Relaxed surfaces of Ti3O6B8N8 (P3)

Miller indices refer to the conventional cell with roughly a = 5.0 Å, c = 11.9 Å. A slab's termination, or an adsorbate's site, needn't be the most stable one. Unless it was free, the lattice is the bulk crystal's, which may come from another functional.

A (0001) slab (8 B, 8 N, 6 O and 3 Ti atoms), relaxed in r2SCAN with the first 9 atoms held:
25
Lattice="5.0354 0 0 -2.5177 4.3608 0 0 0 23.2281" pbc="T T F"
O 0.82 1.425 10.629
O -1.694 2.938 10.629
O 0.874 4.359 10.629
Ti 2.518 1.454 11.46
Ti 0 2.907 11.493
Ti 0 0 11.888
O 1.716 0.002 12.598
O 4.176 1.485 12.598
O 1.661 2.874 12.598
N 0 0 7.353
N 2.517 0 7.356
B 1.258 0.727 7.357
B 3.777 0.726 7.357
N -1.258 2.18 7.356
N 1.259 2.181 7.356
B 0 2.907 7.355
B 2.518 2.908 7.357
B 0 0 15.871
B 2.517 0 15.864
N 1.258 0.727 15.868
N 3.776 0.726 15.868
B -1.258 2.18 15.864
B 1.259 2.181 15.864
N 0 2.907 15.864
N 2.518 2.907 15.868

A (0001) slab (8 B, 8 N, 6 O and 3 Ti atoms), relaxed in r2SCAN with the first 8 atoms held:
25
Lattice="5.0354 0 0 -2.5177 4.3608 0 0 0 23.3878" pbc="T T F"
B 0 0 12.599
B 2.517 0 12.592
N 1.258 0.727 12.594
N 3.776 0.726 12.594
B -1.258 2.18 12.592
B 1.259 2.181 12.592
N 0 2.907 12.59
N 2.518 2.907 12.594
O 0.811 1.435 7.359
O -1.68 2.941 7.359
O 0.869 4.345 7.359
Ti 2.518 1.454 8.12
Ti 0 2.907 8.32
Ti 0 0 8.592
O 1.711 0.013 9.329
O 4.169 1.475 9.329
O 1.673 2.873 9.329
N 0 0 16.032
N 2.518 0 16.032
B 1.259 0.727 16.031
B 3.777 0.727 16.031
N -1.259 2.18 16.032
N 1.259 2.18 16.032
B 0 2.907 16.031
B 2.518 2.907 16.031
